Relaxed structures from a DFT study of interstitial O in amorphous Ga-Zn oxide (Ga:Zn = 1:1)

They can include metastable forms and reference structures, such as a clean host or a free molecule. Learned potentials proposed many of the starting structures, and made any amorphous part.

A periodic cell (Ga36O91Zn36), relaxed in r2SCAN:
163
Lattice="12.6973 0 0 0 12.6973 0 0 0 12.6973" pbc="T T T"
O 5.498 1.024 0.149
O 8.11 0.963 0.078
Zn 7.098 7.346 0.107
Zn 2.309 8.13 0.111
O 0.295 7.424 0.28
Zn 6.824 2.436 0.475
Zn 3.735 1.095 0.815
Ga 0.655 5.581 0.891
O 2.959 12.009 0.925
O 7.247 11.274 0.963
Zn 11.918 8.856 1.287
O 10.369 12.382 1.369
Zn 10.132 4.664 1.525
O 7.849 8.466 1.476
Ga 8.506 12.578 1.526
Ga 11.338 1.399 1.572
O 5.878 6.196 1.569
Zn 1.22 11.785 1.662
O 3.054 8.124 1.846
O 0.483 1.433 1.934
O 11.862 5.46 2.038
O 0.599 9.979 2.104
O 7.088 3.367 2.156
O 1.848 4.741 2.159
Ga 6.875 9.841 2.162
Zn 1.829 2.839 2.25
O 10.419 2.861 2.309
O 8.746 5.793 2.399
O 3.41 1.816 2.599
Ga 7.003 5.15 2.611
O 10.732 8.064 2.625
Zn 4.674 7.365 2.657
Ga 8.953 7.631 2.676
Ga 1.784 8.856 2.93
O 7.931 0.69 3.057
O 5.518 9.061 3.124
Ga 11.763 6.72 3.354
O 0.859 7.301 3.436
O 7.945 10.611 3.433
O 4.908 11.88 3.511
Ga 7.446 2.362 3.639
Ga 2.006 5.806 3.634
O 1.871 12.322 3.748
Ga 3.629 0.466 3.826
O 11.257 0.836 3.81
Zn 0.482 1.014 3.895
Zn 6.746 12.133 3.928
Ga 10.438 2.506 4.115
O 3.673 6.351 4.127
O 6.439 5.217 4.346
Zn 4.428 10.145 4.297
O 2.503 9.654 4.432
O 8.39 7.985 4.46
O 8.793 2.963 4.753
Zn 10.69 11.974 4.841
O 6.161 2.172 4.94
Ga 1.441 11.021 4.993
O 1.493 2.123 5.093
O 1.109 5.175 5.091
O 11.226 6.458 5.065
Ga 8.156 9.86 5.104
O 12.372 10.944 5.242
Zn 7.204 6.608 5.413
O 11.495 3.313 5.453
O 9.918 10.256 5.477
Zn 5.685 3.929 5.571
O 3.944 0.586 5.668
Ga 0.629 3.573 5.768
O 7.178 11.585 5.765
Zn 9.807 7.516 5.862
Ga 3.867 6.396 5.964
O 9.784 0.484 6.12
Zn 5.742 0.655 6.215
Zn 0.343 6.705 6.155
O 5.488 7.239 6.278
O 4.535 9.999 6.33
Zn 10.501 4.908 6.424
O 8.773 5.977 6.482
Ga 11.457 9.786 6.485
Zn 2.366 1.173 6.556
Zn 8.062 2.699 6.602
O 2.353 7.03 6.748
O 4.199 4.686 6.803
O 7.554 9.039 6.775
O 1.869 11.715 6.786
Zn 10.957 1.784 6.858
Ga 8.388 12.36 6.931
O 12.644 8.456 6.987
Ga 5.743 8.856 7.114
O 6.804 4.024 7.343
O 7.21 1.056 7.453
O 12.61 1.123 7.53
O 9.785 3.233 7.471
Ga 3.366 10.761 7.515
O 0.998 3.725 7.564
O 10.169 8.472 7.594
O 11.721 5.936 7.669
O 11.476 11.086 7.796
Ga 0.29 12.069 7.816
Zn 8.053 5.58 8.163
Ga 8.696 9.39 8.225
Zn 2.849 3.645 8.258
Ga 5.437 4.819 8.272
O 8.693 11.24 8.316
O 2.647 1.638 8.428
Ga 2.26 7.766 8.399
Ga 11.711 7.683 8.563
O 2.433 9.58 8.56
O 4.421 11.823 8.582
Zn 0.503 2.296 8.949
Zn 0.138 5.034 8.937
O 6.368 6.269 8.888
O 5.738 9.091 8.971
Ga 9.729 3.295 9.295
Zn 7.089 1.12 9.427
O 0.867 7.003 9.397
O 3.706 7.084 9.381
Ga 3.727 0.576 9.488
O 4.334 4.125 9.572
O 8.88 4.856 9.718
Zn 11.272 10.867 9.697
O 0.477 11.818 9.677
O 11.522 3.479 9.837
O 5.244 1.536 9.897
O 8.838 1.829 9.899
Ga 5.448 7.503 9.903
O 12.17 9.162 9.893
Zn 5.573 10.804 9.858
O 1.679 4.297 9.969
O 8.675 9.277 10.059
Zn 1.267 9.98 10.066
Zn 2.954 5.68 10.331
O 10.919 6.951 10.315
Zn 8.595 11.202 10.31
O 6.97 12.123 10.522
O 0.736 1.893 10.849
O 2.792 12.455 10.884
Ga 4.842 2.919 11.019
O 10.272 11.92 11.006
Ga 9.683 5.761 11.086
Zn 12.593 7.604 11.124
Ga 0.976 0.127 11.176
Zn 9.792 8.518 11.427
Zn 9.541 1.11 11.507
Ga 1.831 3.316 11.53
Ga 11.644 3.314 11.711
O 5.555 7.204 11.681
O 2.299 9.63 11.656
O 5.095 10.843 11.768
O 3.322 2.422 11.985
O 6.03 3.828 12.03
O 8.801 6.983 12.065
Ga 3.332 11.081 12.115
O 3.237 5.07 12.234
O 10.33 4.509 12.268
Ga 6.32 12.207 12.302
O 11.107 1.74 12.438
O 2.22 6.152 12.404
O 0.456 4.006 12.56
Zn 5.159 5.459 12.599
O 10.822 9.635 12.62
Ga 11.1 11.427 12.615
O 0.169 11.973 12.587

A periodic cell (Ga36O91Zn36), relaxed in HSE06:
163
Lattice="12.6973 0 0 0 12.6973 0 0 0 12.6973" pbc="T T T"
O 5.497 1.02 0.143
O 8.103 0.962 0.07
Zn 7.103 7.351 0.108
Zn 2.306 8.13 0.12
O 0.297 7.418 0.275
Zn 6.815 2.439 0.478
Zn 3.741 1.091 0.821
Ga 0.663 5.584 0.891
O 2.962 12.005 0.916
O 7.245 11.28 0.971
Zn 11.909 8.842 1.279
O 10.365 12.405 1.355
Zn 10.137 4.672 1.534
O 7.851 8.467 1.484
Ga 8.505 12.589 1.515
Ga 11.34 1.421 1.568
O 5.881 6.195 1.571
Zn 1.234 11.739 1.648
O 0.472 1.48 1.942
O 3.042 8.125 1.858
O 11.871 5.467 2.038
O 0.594 9.959 2.111
O 7.085 3.368 2.164
O 1.846 4.753 2.166
Ga 6.878 9.839 2.163
Zn 1.844 2.852 2.259
O 10.417 2.867 2.318
O 8.738 5.799 2.396
O 3.411 1.812 2.604
Ga 7.001 5.15 2.61
O 10.729 8.051 2.624
Zn 4.668 7.366 2.653
Ga 8.951 7.631 2.683
Ga 1.776 8.845 2.945
O 7.921 0.694 3.04
O 5.51 9.069 3.106
Ga 11.764 6.718 3.356
O 7.936 10.601 3.442
O 0.856 7.297 3.458
O 4.902 11.885 3.521
Ga 7.446 2.359 3.639
Ga 2.003 5.805 3.645
Ga 3.624 0.465 3.831
O 11.255 0.838 3.809
O 1.867 12.32 3.751
Zn 0.482 1.014 3.88
Zn 6.748 12.129 3.909
Ga 10.438 2.5 4.116
O 3.668 6.346 4.135
O 6.441 5.219 4.342
Zn 4.424 10.146 4.291
O 2.494 9.662 4.431
O 8.39 7.986 4.464
O 8.793 2.945 4.753
Zn 10.696 11.973 4.845
O 6.164 2.171 4.937
Ga 1.438 11.025 4.996
O 1.477 2.119 5.1
O 1.105 5.165 5.092
O 11.222 6.455 5.06
Ga 8.164 9.86 5.106
O 12.374 10.942 5.249
Zn 7.206 6.604 5.413
O 11.491 3.307 5.455
O 9.923 10.248 5.478
Zn 5.682 3.928 5.561
O 3.945 0.598 5.664
Ga 0.622 3.569 5.771
O 7.173 11.612 5.756
Zn 9.807 7.51 5.866
Ga 3.871 6.397 5.966
O 9.788 0.48 6.12
Zn 5.752 0.646 6.199
Zn 0.337 6.703 6.153
O 5.488 7.244 6.281
O 4.534 9.995 6.336
Zn 10.498 4.908 6.428
Zn 2.365 1.165 6.55
O 8.769 5.978 6.491
Ga 11.461 9.789 6.49
Zn 8.064 2.702 6.606
O 4.199 4.688 6.799
O 2.359 7.023 6.751
O 7.552 9.063 6.774
O 1.867 11.704 6.791
Zn 10.956 1.782 6.857
Ga 8.384 12.373 6.923
O 12.636 8.454 6.985
Ga 5.745 8.857 7.115
O 6.797 4.023 7.337
O 7.214 1.061 7.458
O 12.601 1.113 7.547
O 9.787 3.23 7.481
Ga 3.362 10.746 7.518
O 0.993 3.718 7.563
O 10.173 8.477 7.591
O 11.72 5.94 7.666
O 11.489 11.08 7.803
Ga 0.294 12.066 7.824
Zn 8.041 5.57 8.168
Ga 8.711 9.41 8.21
Zn 2.847 3.629 8.256
Ga 5.432 4.811 8.264
O 8.697 11.253 8.299
O 2.655 1.629 8.421
Ga 2.262 7.749 8.401
Ga 11.716 7.684 8.56
O 2.434 9.56 8.554
O 4.403 11.805 8.595
Zn 0.141 5.034 8.931
O 6.354 6.257 8.884
Zn 0.498 2.295 8.951
O 5.737 9.08 8.97
Ga 9.73 3.299 9.301
Zn 7.086 1.125 9.431
O 0.865 6.992 9.389
O 3.703 7.075 9.387
Ga 3.725 0.569 9.485
O 4.34 4.112 9.566
O 8.889 4.861 9.718
Zn 11.294 10.859 9.705
O 0.492 11.807 9.68
O 11.519 3.485 9.848
O 5.234 1.531 9.905
O 8.834 1.846 9.912
Ga 5.444 7.494 9.897
O 12.182 9.152 9.897
Zn 5.575 10.796 9.862
O 1.688 4.283 9.962
O 8.7 9.304 10.04
Zn 1.281 9.968 10.065
Zn 2.986 5.644 10.324
O 10.919 6.953 10.311
Zn 8.606 11.225 10.289
O 6.971 12.12 10.523
O 0.738 1.878 10.844
O 2.795 12.459 10.888
Ga 4.83 2.909 11.026
O 10.284 11.925 11.006
Ga 9.679 5.774 11.081
Zn 12.597 7.582 11.116
Ga 0.98 0.118 11.177
Zn 9.796 8.53 11.414
Zn 9.546 1.115 11.511
Ga 1.813 3.3 11.518
Ga 11.631 3.343 11.718
O 5.568 7.2 11.671
O 2.306 9.636 11.664
O 5.1 10.847 11.77
O 3.311 2.44 11.997
O 6.015 3.822 12.028
O 8.794 7.001 12.041
Ga 3.341 11.083 12.109
O 3.232 5.109 12.234
O 10.324 4.533 12.271
Ga 6.325 12.208 12.302
O 11.103 1.769 12.441
O 2.235 6.146 12.423
O 0.455 4.024 12.54
Zn 5.163 5.463 12.6
O 10.823 9.648 12.619
Ga 11.099 11.436 12.618
O 0.165 11.984 12.592

A periodic cell (Ga36O91Zn36, charge -1, net moment 1 μB), relaxed in r2SCAN:
163
Lattice="12.6973 0 0 0 12.6973 0 0 0 12.6973" pbc="T T T"
O 8.071 1.006 0.036
O 5.448 1.066 0.068
Zn 7.07 7.316 0.065
O 0.456 7.241 0.223
Zn 6.748 2.497 0.403
Zn 3.682 1.109 0.755
O 7.204 11.309 0.922
O 2.933 12.002 0.932
Ga 0.558 5.509 0.977
Zn 12.014 8.817 1.214
O 10.321 12.344 1.302
O 7.842 8.48 1.41
O 5.834 6.218 1.488
Ga 8.467 12.608 1.477
Ga 11.332 1.332 1.589
Zn 10.064 4.628 1.559
Zn 1.141 11.938 1.633
O 3.09 8.131 1.732
O 0.466 1.252 1.965
O 0.606 10.041 1.996
O 7.086 3.39 2.095
O 1.83 4.745 2.139
O 11.791 5.417 2.114
Ga 6.884 9.861 2.114
O 10.416 2.825 2.298
O 8.697 5.812 2.353
O 3.469 1.793 2.549
Ga 6.945 5.174 2.531
O 10.736 8.056 2.519
Zn 1.851 2.823 2.582
Zn 4.678 7.407 2.597
Ga 8.95 7.647 2.609
Ga 1.818 8.918 2.762
O 7.894 0.713 3.014
O 5.525 9.097 3.085
O 0.849 7.358 3.273
Ga 11.756 6.767 3.353
O 7.961 10.631 3.377
Ga 7.415 2.389 3.587
Ga 1.992 5.886 3.573
O 4.901 11.925 3.651
Ga 3.609 0.512 3.843
O 11.183 0.791 3.765
Zn 6.762 12.15 3.942
O 1.875 12.36 3.872
Zn 0.397 0.945 4.042
Ga 10.399 2.471 4.106
O 3.671 6.382 4.067
O 6.417 5.228 4.281
O 2.519 9.637 4.317
Zn 4.427 10.143 4.287
O 8.374 7.994 4.394
O 1.517 2.477 4.548
O 8.756 2.967 4.722
O 6.114 2.211 4.869
Zn 10.716 11.922 4.855
O 1.06 5.304 5.037
Ga 1.456 10.957 5.006
O 11.228 6.55 5.07
Ga 8.156 9.875 5.06
O 12.37 10.758 5.09
O 11.471 3.34 5.405
Zn 7.209 6.599 5.351
Zn 5.655 3.965 5.529
O 9.924 10.195 5.468
Ga 0.619 3.645 5.61
O 3.846 0.838 5.683
O 7.229 11.527 5.729
Zn 9.759 7.557 5.829
Ga 3.862 6.424 5.902
O 9.783 0.489 6.076
Zn 5.638 0.842 6.235
Zn 0.346 6.753 6.162
O 5.501 7.225 6.237
O 0.248 0.815 6.271
O 4.534 9.973 6.316
Zn 10.512 4.921 6.398
O 8.782 5.963 6.426
Ga 11.498 9.752 6.446
Zn 2.193 1.165 6.492
Zn 8.058 2.748 6.584
O 4.17 4.715 6.738
O 2.355 7.095 6.668
O 7.57 9.003 6.737
Zn 11.024 1.764 6.815
O 1.874 11.53 6.8
Ga 8.372 12.387 6.887
O 12.654 8.44 7.06
Ga 5.76 8.842 7.079
O 6.748 4.045 7.3
O 7.169 1.078 7.404
O 9.79 3.242 7.433
O 1.011 3.62 7.42
Ga 3.366 10.692 7.537
O 10.143 8.449 7.59
O 11.756 5.936 7.676
O 11.494 11.068 7.724
Ga 0.227 12.192 7.719
Zn 8.068 5.529 8.11
Zn 2.855 3.615 8.19
Ga 5.382 4.924 8.229
Ga 8.684 9.416 8.188
O 11.992 1.077 8.339
O 8.665 11.264 8.274
O 2.543 1.587 8.423
Ga 2.345 7.696 8.372
Ga 11.629 7.683 8.56
O 4.403 11.814 8.573
O 2.581 9.474 8.653
Zn 0.125 5.016 8.947
O 6.445 6.275 8.859
O 5.756 9.094 8.932
Zn 0.545 2.358 8.981
O 3.844 6.876 9.142
Ga 9.752 3.259 9.258
Zn 7.043 1.132 9.403
Ga 3.681 0.553 9.472
O 4.303 4.123 9.494
O 1.073 6.884 9.502
Zn 11.347 10.854 9.633
O 0.564 11.731 9.587
O 8.889 4.823 9.68
Ga 5.47 7.491 9.843
O 5.184 1.554 9.879
O 8.814 1.82 9.875
O 11.501 3.563 9.881
O 1.667 4.196 9.896
O 12.207 9.093 9.864
Zn 5.54 10.784 9.854
O 8.708 9.31 10.022
Zn 1.317 9.914 10.055
Zn 2.807 5.759 10.341
O 10.953 6.902 10.299
Zn 8.595 11.239 10.258
O 6.946 12.126 10.487
O 0.703 1.851 10.897
O 2.795 12.473 10.926
Ga 4.801 2.992 10.964
O 10.293 11.89 10.952
Ga 0.95 0.069 11.094
Ga 9.662 5.74 11.053
Zn 12.648 7.539 11.1
Zn 9.779 8.511 11.395
Zn 9.538 1.09 11.482
Ga 1.744 3.27 11.505
O 5.551 7.3 11.622
Ga 11.568 3.337 11.741
O 2.321 9.52 11.671
O 5.054 10.86 11.754
O 5.916 3.944 12.024
O 8.771 6.984 11.99
O 3.314 2.643 12.054
Ga 3.28 11.018 12.147
O 3.006 5.945 12.209
O 10.264 4.524 12.302
Ga 6.27 12.235 12.259
O 11.074 1.748 12.454
O 0.414 4.091 12.481
Zn 4.891 5.571 12.527
O 0.143 11.927 12.499
Zn 2.561 7.81 12.615
O 10.878 9.571 12.562
Ga 11.088 11.378 12.571

A periodic cell (Ga36O91Zn36, charge -1, net moment 1 μB), relaxed in HSE06:
163
Lattice="12.6973 0 0 0 12.6973 0 0 0 12.6973" pbc="T T T"
O 8.069 1.007 0.031
O 5.452 1.048 0.089
Zn 7.078 7.312 0.064
O 0.453 7.231 0.219
Zn 6.737 2.493 0.406
Zn 3.688 1.102 0.768
O 7.207 11.306 0.922
O 2.925 11.998 0.926
Ga 0.556 5.506 0.976
Zn 12 8.822 1.218
O 10.315 12.36 1.288
O 7.841 8.476 1.415
O 5.836 6.218 1.49
Ga 8.462 12.614 1.466
Ga 11.334 1.34 1.566
Zn 10.071 4.633 1.558
Zn 1.127 11.932 1.598
O 3.074 8.134 1.749
O 0.46 1.236 1.929
O 0.598 10.04 2.002
O 7.084 3.39 2.1
O 1.826 4.761 2.144
O 11.796 5.424 2.115
Ga 6.889 9.856 2.112
O 10.436 2.827 2.296
O 8.692 5.814 2.346
Ga 6.945 5.173 2.527
O 10.731 8.044 2.521
O 3.47 1.795 2.558
Zn 1.873 2.845 2.602
Zn 4.672 7.412 2.595
Ga 8.947 7.644 2.612
Ga 1.807 8.924 2.775
O 7.886 0.712 2.999
O 5.514 9.112 3.063
O 0.843 7.364 3.288
Ga 11.757 6.767 3.355
O 7.959 10.621 3.376
Ga 7.425 2.385 3.581
Ga 1.985 5.896 3.58
O 4.9 11.944 3.685
O 11.189 0.795 3.777
Ga 3.607 0.527 3.861
Zn 6.77 12.142 3.932
O 1.887 12.375 3.905
Zn 0.406 0.951 3.984
Ga 10.415 2.471 4.099
O 3.663 6.382 4.071
O 6.42 5.239 4.272
O 2.511 9.651 4.317
Zn 4.423 10.151 4.281
O 8.373 7.997 4.391
O 1.49 2.481 4.542
O 8.77 2.95 4.71
O 6.138 2.22 4.873
Zn 10.727 11.928 4.868
O 1.053 5.301 5.035
Ga 1.462 10.969 5.017
O 11.225 6.553 5.066
Ga 8.169 9.879 5.059
O 12.381 10.775 5.116
Zn 7.209 6.604 5.349
O 11.469 3.339 5.411
Zn 5.656 3.975 5.515
O 9.939 10.179 5.46
Ga 0.614 3.645 5.613
O 3.85 0.887 5.688
O 7.248 11.526 5.719
Zn 9.755 7.557 5.826
Ga 3.863 6.43 5.902
O 9.781 0.479 6.089
Zn 5.642 0.862 6.232
Zn 0.342 6.753 6.163
O 5.497 7.236 6.232
O 4.54 9.975 6.323
O 0.258 0.823 6.37
Zn 10.509 4.927 6.396
O 8.779 5.968 6.429
Zn 2.201 1.146 6.513
Ga 11.502 9.756 6.451
Zn 8.057 2.745 6.574
O 4.176 4.724 6.729
O 2.358 7.092 6.671
O 7.572 9.011 6.735
Zn 11 1.773 6.816
O 1.885 11.522 6.81
Ga 8.366 12.386 6.887
O 12.645 8.44 7.06
Ga 5.765 8.844 7.079
O 6.745 4.041 7.29
O 7.171 1.072 7.407
O 9.778 3.252 7.439
O 1.017 3.624 7.42
Ga 3.371 10.679 7.545
O 10.144 8.45 7.588
O 11.758 5.943 7.676
O 11.494 11.06 7.737
Ga 0.233 12.165 7.733
Zn 8.059 5.518 8.109
Zn 2.86 3.615 8.192
Ga 5.381 4.916 8.217
Ga 8.692 9.419 8.178
O 11.99 1.081 8.342
O 8.661 11.261 8.266
O 2.554 1.587 8.44
Ga 2.349 7.684 8.372
Ga 11.623 7.684 8.554
O 2.576 9.46 8.646
O 4.389 11.803 8.59
O 6.434 6.269 8.841
Zn 0.124 5.008 8.941
O 5.75 9.084 8.93
Zn 0.573 2.35 8.975
O 3.84 6.869 9.147
Ga 9.748 3.267 9.26
Zn 7.042 1.129 9.408
Ga 3.683 0.548 9.485
O 4.314 4.112 9.48
O 1.084 6.87 9.505
Zn 11.355 10.84 9.645
O 0.567 11.724 9.587
O 8.892 4.829 9.681
Ga 5.468 7.478 9.833
O 5.182 1.548 9.895
O 8.812 1.834 9.876
O 11.497 3.566 9.88
O 1.671 4.184 9.898
O 12.214 9.08 9.864
Zn 5.536 10.774 9.86
O 8.72 9.313 10.007
Zn 1.325 9.905 10.054
Zn 8.591 11.238 10.246
Zn 2.787 5.764 10.346
O 10.951 6.9 10.291
O 6.943 12.119 10.494
O 0.702 1.841 10.892
O 2.787 12.464 10.926
Ga 4.79 2.995 10.957
Ga 9.664 5.744 11.05
O 10.286 11.884 10.951
Ga 0.947 0.064 11.09
Zn 12.646 7.519 11.091
Zn 9.776 8.512 11.388
Zn 9.534 1.093 11.479
Ga 1.739 3.256 11.5
O 5.571 7.289 11.606
Ga 11.569 3.35 11.734
O 2.325 9.521 11.673
O 5.05 10.86 11.758
O 3.309 2.636 12.044
O 5.904 3.933 12.021
O 8.775 6.986 11.981
Ga 3.28 11.017 12.147
O 3.015 5.955 12.206
O 10.275 4.539 12.298
Ga 6.268 12.226 12.262
O 11.069 1.765 12.441
O 0.418 4.091 12.475
Zn 4.898 5.576 12.525
O 0.127 11.917 12.478
Zn 2.554 7.811 12.633
O 10.87 9.577 12.563
Ga 11.074 11.38 12.568

A periodic cell (Ga36O91Zn36, charge -1, net moment 1 μB), relaxed in HSE06:
163
Lattice="12.6973 0 0 0 12.6973 0 0 0 12.6973" pbc="T T T"
O 8.029 0.981 0.016
O 5.418 1.036 0.1
Zn 7.065 7.302 0.061
O 0.438 7.222 0.216
Zn 6.707 2.477 0.42
Zn 3.643 1.07 0.768
O 7.177 11.29 0.915
O 2.896 11.968 0.933
Ga 0.568 5.504 0.975
Zn 11.97 8.786 1.197
O 10.274 12.316 1.256
O 7.819 8.46 1.421
Ga 11.286 1.285 1.532
O 5.823 6.209 1.499
Zn 1.043 11.867 1.47
Ga 8.433 12.587 1.453
Zn 10.094 4.631 1.564
O 0.378 1.013 1.805
O 3.034 8.1 1.773
O 0.561 10.021 1.96
O 7.081 3.384 2.101
O 1.917 4.909 2.149
O 11.831 5.411 2.143
Ga 6.875 9.85 2.11
O 10.45 2.81 2.272
O 8.696 5.8 2.348
Ga 6.946 5.167 2.528
O 10.716 8.023 2.513
O 3.562 1.816 2.568
Zn 4.667 7.416 2.598
Ga 8.933 7.633 2.61
Zn 2.268 3.143 2.764
Ga 1.788 8.966 2.768
O 7.9 0.709 2.988
O 5.486 9.126 3.051
O 0.803 7.443 3.347
Ga 11.745 6.768 3.369
O 7.95 10.616 3.367
Ga 7.463 2.385 3.577
Ga 1.981 6.029 3.611
O 4.922 11.972 3.742
O 11.231 0.817 3.785
Zn 0.479 1.032 3.785
Ga 3.648 0.564 3.906
Zn 6.797 12.15 3.951
O 1.942 12.463 3.998
Ga 10.456 2.482 4.083
O 3.679 6.417 4.104
O 6.42 5.239 4.273
O 2.507 9.705 4.293
Zn 4.422 10.169 4.285
O 8.368 7.996 4.39
O 1.499 2.565 4.451
O 8.808 2.959 4.697
O 6.192 2.227 4.886
Zn 10.772 11.952 4.869
O 1.057 5.333 5.029
Ga 1.475 11.023 5.02
O 11.209 6.544 5.076
Ga 8.188 9.883 5.053
O 12.402 10.789 5.116
O 11.491 3.356 5.406
Zn 7.209 6.606 5.354
O 9.961 10.177 5.434
Zn 5.682 3.975 5.529
Ga 0.632 3.664 5.599
O 3.884 1.008 5.716
O 7.284 11.519 5.724
Zn 9.746 7.559 5.833
Ga 3.874 6.43 5.934
O 9.804 0.482 6.093
Zn 0.335 6.758 6.175
Zn 5.668 0.892 6.256
O 5.509 7.229 6.255
O 4.534 9.971 6.326
O 0.285 0.856 6.38
Zn 10.51 4.933 6.391
O 8.771 5.968 6.438
Ga 11.512 9.761 6.436
Zn 2.228 1.074 6.556
Zn 8.078 2.742 6.561
O 4.189 4.717 6.739
O 2.361 7.094 6.684
O 7.573 9.01 6.728
Zn 11.022 1.791 6.797
O 1.906 11.547 6.821
Ga 8.399 12.379 6.895
O 12.641 8.445 7.061
Ga 5.768 8.847 7.078
O 6.755 4.026 7.303
O 7.199 1.065 7.413
O 9.79 3.26 7.432
O 1.037 3.637 7.405
O 10.139 8.45 7.589
Ga 3.369 10.666 7.559
O 11.758 5.948 7.683
O 11.489 11.071 7.715
Ga 0.219 12.184 7.722
Zn 8.062 5.514 8.119
Zn 2.867 3.605 8.185
Ga 5.39 4.897 8.232
Ga 8.681 9.405 8.177
O 11.988 1.099 8.341
O 8.681 11.247 8.27
Ga 2.344 7.679 8.388
O 2.552 1.583 8.468
Ga 11.614 7.689 8.554
O 4.385 11.8 8.594
O 2.565 9.456 8.655
Zn 0.122 5.01 8.947
O 6.435 6.252 8.864
O 5.735 9.076 8.928
Zn 0.578 2.36 8.971
O 3.835 6.859 9.154
Ga 9.756 3.259 9.254
Zn 7.04 1.127 9.406
Ga 3.682 0.539 9.502
O 4.307 4.101 9.489
O 1.077 6.866 9.516
O 0.574 11.722 9.547
Zn 11.349 10.852 9.621
O 8.894 4.815 9.688
Ga 5.462 7.471 9.837
O 5.18 1.541 9.906
O 8.807 1.833 9.863
O 11.498 3.573 9.886
O 1.662 4.169 9.906
O 12.199 9.085 9.86
Zn 5.528 10.762 9.861
O 8.652 9.277 10.003
Zn 1.308 9.905 10.062
Zn 8.557 11.202 10.245
Zn 2.784 5.748 10.347
O 10.931 6.907 10.292
O 6.927 12.115 10.486
O 0.68 1.837 10.9
O 10.249 11.861 10.925
O 2.772 12.46 10.934
Ga 4.778 2.984 10.971
Ga 0.927 0.057 11.053
Ga 9.664 5.728 11.057
Zn 12.629 7.521 11.089
Zn 9.742 8.485 11.364
Zn 9.499 1.07 11.462
Ga 1.729 3.24 11.51
O 5.552 7.288 11.613
Ga 11.571 3.329 11.74
O 2.324 9.504 11.671
O 5.038 10.857 11.754
O 5.887 3.926 12.035
O 8.757 6.957 11.987
O 3.297 2.625 12.061
Ga 3.27 11.006 12.143
O 3.002 5.945 12.207
O 10.303 4.545 12.309
Ga 6.254 12.231 12.255
O 11.028 1.745 12.414
O 0.095 11.799 12.351
O 0.422 4.065 12.509
Zn 4.886 5.573 12.53
Ga 11.031 11.336 12.534
Zn 2.544 7.801 12.64
O 10.818 9.538 12.557
